Relaxed structures from a DFT study of O on Si's site at the stacking fault (4,1) on (0001) in SiC (P63mc); 4H polytype

They can include metastable forms, forms that only their symmetry keeps from distorting, and reference structures, such as a clean host or a free molecule. Many lattices were held, and may come from another functional. Learned potentials proposed many of the starting structures, and made any amorphous part.

A periodic cell with the fault and a point defect at one site (108 C, 1 O and 107 Si atoms), relaxed in r2SCAN:
216
Lattice="9.2277 -5.3276 0 0 10.6552 0 0 0 22.6585" pbc="T T T"
Si 7.718 -2.745 0.012
Si 3.09 0.035 0.009
Si 6.157 -0.029 0.003
Si 1.576 2.658 0.009
Si 4.626 2.671 0.001
Si 7.685 2.655 0.011
Si 0 5.321 0.004
Si 3.053 5.347 0.003
Si 6.142 5.327 0.011
Si 4.608 7.994 0.004
Si 1.481 8.056 0.012
C 7.694 -2.677 1.897
C 3.078 0.003 1.896
C 6.151 -0.01 1.894
C 9.225 -0.001 1.896
C 1.541 2.664 1.896
C 4.612 2.663 1.896
C 7.68 2.653 1.898
C 3.067 5.332 1.894
C 6.138 5.324 1.898
C 1.529 8.001 1.897
C 4.612 7.989 1.896
C 9.223 5.324 2.1
Si 1.543 -0.888 2.528
Si 4.613 -0.892 2.521
Si 7.69 -0.895 2.516
Si 0.003 1.78 2.528
Si 3.076 1.775 2.526
Si 6.147 1.769 2.52
Si 9.22 1.777 2.522
Si 1.534 4.441 2.521
Si 4.606 4.439 2.52
Si 7.676 4.432 2.501
Si 3.07 7.107 2.516
Si 6.15 7.096 2.522
C 1.545 -0.891 4.424
C 4.613 -0.891 4.408
C 7.688 -0.891 4.405
C 0.001 1.784 4.424
C 3.074 1.775 4.411
C 6.146 1.771 4.407
C 9.225 1.775 4.407
C 1.535 4.44 4.408
C 4.607 4.437 4.407
C 7.678 4.433 4.412
C 3.073 7.103 4.405
C 6.15 7.101 4.407
Si 6.151 -1.778 5.038
Si 9.225 -1.772 5.045
Si 1.536 0.887 5.044
Si 4.611 0.885 5.04
Si 7.686 0.886 5.037
Si 6.144 3.547 5.039
Si 3.072 3.551 5.04
Si 9.223 3.552 5.037
Si 1.535 6.216 5.038
Si 4.61 6.213 5.037
Si 7.688 6.211 5.036
Si 3.079 8.875 5.045
C 6.15 -1.778 6.931
C 9.225 -1.775 6.936
C 1.536 0.886 6.936
C 4.61 0.885 6.933
C 7.686 0.886 6.93
C 3.072 3.55 6.933
C 6.146 3.548 6.933
C 9.224 3.55 6.931
C 1.535 6.215 6.931
C 4.611 6.213 6.93
C 7.687 6.213 6.931
C 3.076 8.876 6.936
Si 9.224 -3.553 7.556
Si 4.612 -0.89 7.557
Si 7.686 -0.889 7.557
Si 3.073 1.774 7.557
Si 6.148 1.773 7.556
Si 9.224 1.775 7.554
Si 1.535 4.439 7.557
Si 4.61 4.438 7.556
Si 7.686 4.437 7.554
Si 3.074 7.101 7.557
Si 6.149 7.101 7.554
Si 1.535 9.765 7.556
C 9.224 -3.554 9.443
C 4.611 -0.89 9.444
C 7.686 -0.89 9.444
C 3.073 1.774 9.444
C 6.148 1.773 9.443
C 9.224 1.774 9.442
C 1.535 4.438 9.444
C 4.61 4.438 9.443
C 7.686 4.437 9.442
C 3.073 7.101 9.444
C 6.148 7.101 9.442
C 1.535 9.765 9.443
Si 7.686 -2.666 10.068
Si 3.072 -0.002 10.068
Si 6.149 -0.002 10.069
Si 9.224 -0.002 10.069
Si 1.534 2.662 10.068
Si 4.61 2.662 10.068
Si 7.686 2.662 10.068
Si 3.072 5.326 10.069
Si 6.148 5.325 10.068
Si 9.224 5.325 10.068
Si 1.534 7.989 10.068
Si 4.61 7.989 10.069
C 7.686 -2.666 11.956
C 3.073 -0.003 11.956
C 6.149 -0.002 11.957
C 9.224 -0.002 11.956
C 1.534 2.662 11.956
C 4.61 2.661 11.956
C 7.686 2.661 11.956
C 3.072 5.326 11.957
C 6.148 5.325 11.956
C 9.224 5.325 11.956
C 1.534 7.989 11.956
C 4.611 7.989 11.957
Si 6.148 -1.778 12.582
Si 9.224 -1.778 12.581
Si 1.534 0.886 12.58
Si 4.611 0.885 12.58
Si 7.687 0.886 12.581
Si 3.072 3.55 12.58
Si 6.148 3.549 12.581
Si 9.224 3.549 12.58
Si 1.534 6.213 12.582
Si 4.61 6.214 12.581
Si 7.686 6.213 12.58
Si 3.073 8.877 12.581
C 6.148 -1.778 14.47
C 9.224 -1.778 14.468
C 1.535 0.886 14.467
C 4.611 0.885 14.467
C 7.687 0.885 14.469
C 6.147 3.549 14.468
C 9.223 3.549 14.468
C 3.072 3.55 14.467
C 1.534 6.213 14.47
C 4.61 6.214 14.469
C 7.685 6.213 14.468
C 3.072 8.876 14.468
Si 9.223 -3.554 15.095
Si 4.61 -0.891 15.099
Si 7.686 -0.89 15.1
Si 3.075 1.775 15.094
Si 6.149 1.772 15.098
Si 9.223 1.773 15.1
Si 1.534 4.437 15.098
Si 4.609 4.438 15.098
Si 7.685 4.437 15.097
Si 3.072 7.101 15.1
Si 6.147 7.101 15.1
Si 1.534 9.764 15.095
C 9.223 -3.555 16.986
C 4.609 -0.892 16.992
C 7.686 -0.892 16.994
C 3.077 1.776 16.984
C 6.149 1.77 16.99
C 9.223 1.773 16.993
C 1.533 4.437 16.992
C 4.608 4.44 16.989
C 7.683 4.436 16.989
C 3.071 7.102 16.994
C 6.147 7.1 16.993
C 1.533 9.764 16.986
Si 6.147 -1.779 17.624
Si 9.224 -1.78 17.619
Si 1.539 0.888 17.6
Si 4.611 0.885 17.619
Si 7.686 0.884 17.625
Si 6.143 3.546 17.617
Si 9.221 3.55 17.618
Si 3.072 3.551 17.619
Si 1.533 6.213 17.623
Si 4.608 6.214 17.625
Si 7.685 6.21 17.618
Si 3.07 8.878 17.619
C 6.147 -1.78 19.517
C 9.226 -1.786 19.517
C 1.548 0.894 19.483
C 4.613 0.883 19.512
C 7.688 0.88 19.52
C 6.137 3.543 19.503
C 3.072 3.553 19.511
C 9.222 3.553 19.512
C 1.532 6.213 19.517
C 4.607 6.218 19.52
C 7.688 6.21 19.512
C 3.067 8.883 19.517
Si 1.526 -0.866 20.107
Si 4.609 -0.89 20.14
Si 7.69 -0.901 20.143
Si 0.013 1.755 20.107
Si 3.081 1.779 20.133
Si 6.149 1.771 20.142
Si 9.223 1.777 20.143
Si 1.534 4.436 20.14
Si 4.608 4.44 20.142
Si 7.681 4.434 20.138
Si 3.065 7.11 20.143
Si 6.15 7.099 20.143
C 4.605 -0.893 22.026
C 7.711 -0.939 22.031
C 1.514 -0.76 21.995
C 0.1 1.691 21.995
C 6.15 1.748 22.029
C 3.101 1.79 22.022
C 9.219 1.778 22.029
C 7.519 4.341 21.969
C 1.529 4.433 22.027
C 4.589 4.452 22.029
C 3.042 7.147 22.03
C 6.15 7.094 22.029
O 0.264 0.151 22.437

A periodic cell with the fault and a point defect at one site (108 C, 1 O and 107 Si atoms), relaxed in r2SCAN:
216
Lattice="9.2277 -5.3276 0 0 10.6552 0 0 0 22.6585" pbc="T T T"
Si 4.605 -2.659 0.007
Si 7.673 -2.666 -0.002
Si 3.085 0.021 0.041
Si 6.14 0.001 0.004
Si 9.22 -0.004 0
Si 4.613 2.672 0
Si 3.069 5.338 0.004
Si 6.146 5.343 -0.002
Si 1.524 7.973 0.041
O 0.27 10.498 0.212
C 0.105 -0.062 1.826
C 4.627 -2.672 1.901
C 7.705 -2.68 1.886
C 3.112 -0.003 1.92
C 6.169 -0.012 1.897
C 7.704 2.64 1.885
C 1.565 2.663 1.885
C 4.632 2.658 1.895
C 0.014 5.315 1.895
C 3.095 5.318 1.897
C 6.173 5.322 1.886
C 1.558 7.961 1.92
Si 6.17 -3.562 2.517
Si 1.602 -0.926 2.536
Si 4.642 -0.898 2.529
Si 7.707 -0.903 2.515
Si 0.035 1.759 2.453
Si 3.096 1.775 2.526
Si 6.166 1.764 2.516
Si 1.555 4.433 2.516
Si 4.635 4.432 2.515
Si 7.722 4.417 2.454
Si 0.011 7.086 2.526
Si 3.099 7.084 2.529
C 6.169 -3.562 4.403
C 1.562 -0.902 4.412
C 4.634 -0.898 4.413
C 7.706 -0.902 4.402
C 0.021 1.748 4.364
C 3.094 1.77 4.409
C 6.169 1.765 4.403
C 1.556 4.429 4.403
C 4.634 4.432 4.402
C 7.724 4.435 4.364
C 0.014 7.09 4.409
C 3.095 7.091 4.413
Si 7.711 -4.452 5.016
Si 3.099 -1.789 5.045
Si 6.17 -1.788 5.038
Si 1.556 0.878 5.029
Si 4.631 0.88 5.039
Si 7.705 0.875 5.036
Si 0.018 3.533 5.019
Si 3.095 3.545 5.036
Si 6.177 3.546 5.019
Si 1.553 6.204 5.039
Si 4.633 6.205 5.039
Si 0.018 8.869 5.029
C 7.704 -4.448 6.916
C 3.089 -1.784 6.934
C 6.164 -1.784 6.93
C 1.549 0.881 6.924
C 4.626 0.882 6.93
C 7.701 0.878 6.928
C 0.013 3.538 6.918
C 3.09 3.546 6.928
C 6.169 3.547 6.918
C 1.549 6.208 6.93
C 4.627 6.208 6.93
C 0.011 8.872 6.924
Si 0.011 1.767 7.549
Si 7.703 4.434 7.549
Si 6.166 -3.56 7.551
Si 1.548 -0.894 7.552
Si 4.626 -0.894 7.556
Si 7.703 -0.897 7.551
Si 3.087 1.77 7.552
Si 6.165 1.771 7.55
Si 1.548 4.431 7.55
Si 4.628 4.433 7.551
Si 0.01 7.097 7.552
Si 3.087 7.095 7.556
C 6.159 -3.556 9.44
C 1.543 -0.891 9.44
C 4.621 -0.891 9.443
C 7.697 -0.892 9.439
C 0.005 1.772 9.438
C 3.081 1.772 9.44
C 6.158 1.774 9.439
C 1.543 4.435 9.439
C 4.621 4.435 9.439
C 7.696 4.437 9.438
C 0.006 7.101 9.44
C 3.082 7.099 9.442
Si 4.62 -2.667 10.068
Si 7.695 -2.667 10.068
Si 0.005 -0.003 10.067
Si 3.081 -0.003 10.068
Si 6.158 -0.003 10.067
Si 1.542 2.66 10.067
Si 4.619 2.66 10.068
Si 7.695 2.662 10.067
Si 0.005 5.325 10.068
Si 3.081 5.323 10.067
Si 6.157 5.324 10.068
Si 1.543 7.988 10.068
C 9.227 -5.327 11.956
C 4.613 -2.664 11.957
C 7.689 -2.664 11.957
C 3.075 0 11.957
C 6.152 0.001 11.956
C 1.537 2.663 11.956
C 4.613 2.663 11.957
C 7.689 2.665 11.956
C 0 5.328 11.957
C 3.075 5.327 11.956
C 6.151 5.328 11.957
C 1.537 7.992 11.957
Si 7.688 -4.439 12.583
Si 3.074 -1.775 12.584
Si 6.15 -1.775 12.584
Si 9.226 -1.775 12.583
Si 1.536 0.888 12.583
Si 4.612 0.888 12.584
Si 7.689 0.889 12.583
Si 3.074 3.551 12.583
Si 6.15 3.552 12.583
Si 9.226 3.553 12.583
Si 1.537 6.217 12.584
Si 4.611 6.216 12.584
C 7.683 -4.436 14.471
C 3.068 -1.771 14.473
C 6.143 -1.771 14.472
C 9.221 -1.772 14.471
C 1.531 0.891 14.472
C 4.606 0.89 14.473
C 7.684 0.893 14.47
C 3.069 3.554 14.47
C 6.145 3.555 14.471
C 9.221 3.556 14.472
C 1.532 6.221 14.473
C 4.605 6.221 14.472
Si 6.143 -3.547 15.103
Si 9.22 -3.548 15.103
Si 1.53 -0.883 15.106
Si 4.603 -0.885 15.108
Si 7.68 -0.883 15.101
Si 3.067 1.779 15.105
Si 6.144 1.779 15.102
Si 9.22 1.781 15.105
Si 1.531 4.445 15.102
Si 4.605 4.445 15.101
Si 7.682 4.444 15.103
Si 3.068 7.111 15.108
C 6.137 -3.543 16.995
C 9.215 -3.544 16.996
C 1.522 -0.879 17.001
C 4.594 -0.883 17.006
C 7.673 -0.879 16.993
C 3.061 1.781 16.999
C 6.138 1.781 16.993
C 9.215 1.786 16.999
C 1.527 4.449 16.993
C 4.598 4.449 16.993
C 7.677 4.446 16.996
C 3.061 7.118 17.006
Si 7.674 -4.431 17.623
Si 3.05 -1.761 17.649
Si 6.135 -1.768 17.628
Si 9.213 -1.764 17.618
Si 1.522 0.894 17.633
Si 4.6 0.895 17.629
Si 7.677 0.897 17.626
Si 3.062 3.559 17.626
Si 6.134 3.558 17.618
Si 9.215 3.562 17.633
Si 1.525 6.224 17.629
Si 4.599 6.225 17.628
C 7.671 -4.429 19.511
C 6.13 -1.765 19.521
C 9.209 -1.755 19.503
C 1.517 0.9 19.532
C 4.597 0.895 19.52
C 7.675 0.9 19.519
C 3.058 3.559 19.519
C 6.125 3.557 19.504
C 9.207 3.563 19.532
C 1.523 6.226 19.52
C 4.594 6.229 19.521
C 3.031 -1.75 19.565
Si 6.135 -3.542 20.142
Si 9.205 -3.541 20.136
Si 7.673 -0.878 20.142
Si 3.062 1.783 20.149
Si 6.135 1.785 20.142
Si 9.214 1.784 20.149
Si 1.522 4.449 20.142
Si 4.596 4.449 20.142
Si 7.669 4.454 20.136
Si 1.473 -0.851 20.207
Si 4.592 -0.876 20.154
Si 3.055 7.116 20.154
C 6.134 -3.542 22.027
C 9.221 -3.351 21.962
C 4.595 -0.884 22.039
C 7.671 -0.875 22.028
C 3.074 1.78 22.035
C 6.135 1.767 22.028
C 9.223 1.775 22.035
C 7.513 4.345 21.962
C 4.593 4.449 22.028
C 1.538 4.459 22.028
C 3.063 7.117 22.039
C 1.508 -0.871 22.167
Si 1.545 2.673 22.656
Si 7.685 2.653 22.656

A periodic cell with the fault and a point defect at one site (108 C, 1 O and 107 Si atoms), relaxed in r2SCAN:
216
Lattice="9.2277 -5.3276 0 0 10.6552 0 0 0 22.6585" pbc="T T T"
Si 7.685 -2.66 0.011
Si 2.991 0.012 0.012
Si 6.124 0.005 0.003
Si 7.714 2.629 0.009
Si 1.543 2.667 0.011
Si 4.619 2.663 0.003
Si 0 5.308 0.002
Si 3.104 5.333 0.003
Si 6.236 5.339 0.012
Si 1.514 7.956 0.009
Si 4.609 7.99 0.003
C 7.686 -2.655 1.897
C 3.063 -0.002 1.896
C 6.144 0.001 1.894
C 1.542 2.673 1.897
C 4.613 2.662 1.895
C 7.691 2.656 1.896
C 0 5.325 1.896
C 3.084 5.328 1.894
C 6.165 5.326 1.896
C 1.537 7.984 1.896
C 4.615 7.989 1.895
C 0 0.001 2.1
Si 6.157 -3.551 2.522
Si 4.608 -0.889 2.516
Si 7.686 -0.885 2.52
Si 0 1.787 2.501
Si 3.071 1.777 2.522
Si 6.149 1.773 2.521
Si 1.542 4.443 2.52
Si 4.62 4.438 2.516
Si 7.688 4.43 2.528
Si 0 7.099 2.526
Si 3.079 7.101 2.521
Si 1.54 9.758 2.528
C 4.612 -0.89 4.405
C 7.688 -0.886 4.407
C 0 1.784 4.412
C 3.075 1.774 4.407
C 6.15 1.774 4.408
C 1.539 4.442 4.407
C 4.615 4.438 4.405
C 7.683 4.43 4.423
C 0 7.102 4.411
C 3.078 7.101 4.408
C 6.153 7.102 4.407
C 1.545 9.758 4.423
Si 7.692 -4.441 5.036
Si 6.152 -1.777 5.036
Si 1.536 0.887 5.036
Si 4.612 0.885 5.038
Si 7.688 0.887 5.04
Si 6.147 3.547 5.045
Si 0 3.556 5.039
Si 3.075 3.551 5.036
Si 1.539 6.215 5.04
Si 4.615 6.213 5.038
Si 0 8.877 5.044
Si 3.081 8.874 5.045
C 6.152 -1.777 6.93
C 1.538 0.887 6.931
C 4.613 0.886 6.931
C 7.689 0.888 6.932
C 6.149 3.549 6.936
C 0 3.553 6.933
C 3.075 3.551 6.93
C 1.538 6.215 6.933
C 4.614 6.213 6.931
C 7.69 6.214 6.931
C 0 8.877 6.935
C 3.079 8.876 6.936
Si 4.615 -0.89 7.556
Si 7.689 -0.888 7.556
Si 0 1.775 7.554
Si 3.075 1.775 7.554
Si 6.15 1.774 7.557
Si 1.538 4.44 7.556
Si 4.612 4.438 7.557
Si 7.689 4.438 7.555
Si 0 7.103 7.557
Si 3.077 7.101 7.557
Si 6.152 7.102 7.554
Si 1.539 9.766 7.555
C 6.151 -3.552 9.442
C 1.538 -0.889 9.443
C 4.614 -0.889 9.443
C 7.689 -0.889 9.443
C 0 1.775 9.442
C 3.076 1.775 9.442
C 6.151 1.774 9.444
C 1.538 4.439 9.443
C 4.613 4.439 9.443
C 7.689 4.439 9.443
C 0 7.102 9.443
C 3.076 7.102 9.444
Si 4.614 -2.665 10.068
Si 7.689 -2.665 10.068
Si 0 -0.001 10.068
Si 3.076 -0.001 10.068
Si 6.151 -0.001 10.069
Si 1.538 2.663 10.068
Si 4.613 2.663 10.068
Si 7.689 2.663 10.068
Si 0 5.327 10.068
Si 3.076 5.326 10.069
Si 6.151 5.327 10.068
Si 1.538 7.991 10.068
C 7.689 -2.664 11.956
C 0 0 11.956
C 3.076 -0.001 11.956
C 6.151 -0.001 11.957
C 1.538 2.664 11.956
C 4.614 2.663 11.956
C 7.689 2.663 11.956
C 0 5.327 11.956
C 3.076 5.327 11.957
C 6.151 5.327 11.956
C 1.538 7.991 11.956
C 4.614 7.99 11.956
Si 7.689 -4.44 12.58
Si 3.076 -1.777 12.58
Si 6.151 -1.777 12.581
Si 1.538 0.888 12.58
Si 4.613 0.887 12.582
Si 7.689 0.887 12.58
Si 0 3.551 12.581
Si 3.076 3.551 12.581
Si 6.151 3.551 12.58
Si 1.538 6.215 12.58
Si 4.614 6.215 12.582
Si 0 8.879 12.58
C 7.689 -4.439 14.467
C 3.076 -1.776 14.468
C 6.151 -1.776 14.469
C 1.538 0.889 14.467
C 4.614 0.887 14.47
C 7.689 0.887 14.467
C 0 3.552 14.468
C 3.077 3.551 14.469
C 6.151 3.551 14.468
C 1.539 6.215 14.467
C 4.614 6.215 14.47
C 0 8.879 14.467
Si 6.152 -3.552 15.1
Si 1.539 -0.887 15.095
Si 4.614 -0.888 15.1
Si 7.688 -0.888 15.098
Si 0 1.776 15.097
Si 3.076 1.776 15.1
Si 6.151 1.776 15.099
Si 1.539 4.439 15.098
Si 4.614 4.439 15.1
Si 7.689 4.44 15.095
Si 0 7.1 15.094
Si 3.076 7.103 15.099
C 6.152 -3.551 16.993
C 1.538 -0.887 16.986
C 4.613 -0.888 16.994
C 7.687 -0.888 16.989
C 0 1.778 16.989
C 3.076 1.776 16.993
C 6.151 1.776 16.992
C 1.541 4.439 16.989
C 4.615 4.44 16.994
C 7.69 4.44 16.986
C 0 7.098 16.984
C 3.077 7.104 16.992
Si 7.692 -4.438 17.618
Si 3.074 -1.776 17.619
Si 6.15 -1.776 17.625
Si 1.536 0.889 17.618
Si 4.613 0.888 17.623
Si 7.689 0.886 17.619
Si 0 3.557 17.617
Si 3.078 3.552 17.625
Si 6.154 3.552 17.619
Si 1.539 6.214 17.619
Si 4.615 6.216 17.623
Si 0 8.873 17.6
C 7.694 -4.44 19.512
C 6.146 -1.775 19.52
C 1.534 0.887 19.512
C 4.613 0.889 19.517
C 7.687 0.886 19.511
C 0 3.564 19.503
C 3.082 3.552 19.52
C 6.159 3.553 19.516
C 1.541 6.214 19.512
C 4.615 6.217 19.517
C 0 8.863 19.483
C 3.069 8.881 19.517
Si 6.155 -3.553 20.142
Si 4.603 -0.886 20.143
Si 7.687 -0.888 20.142
Si 0 1.781 20.138
Si 3.073 1.775 20.142
Si 6.153 1.776 20.139
Si 1.541 4.439 20.142
Si 4.625 4.441 20.143
Si 7.715 4.434 20.106
Si 0 7.093 20.132
Si 3.075 7.103 20.14
Si 1.513 9.762 20.107
C 6.159 -3.55 22.029
C 4.559 -0.886 22.03
C 7.667 -0.878 22.029
C 3.069 1.777 22.029
C 6.153 1.781 22.026
C 0 1.968 21.97
C 1.561 4.45 22.029
C 4.669 4.442 22.03
C 7.814 4.391 21.995
C 0 7.068 22.022
C 3.075 7.109 22.027
C 1.414 9.718 21.995
O 9.227 5.018 22.437
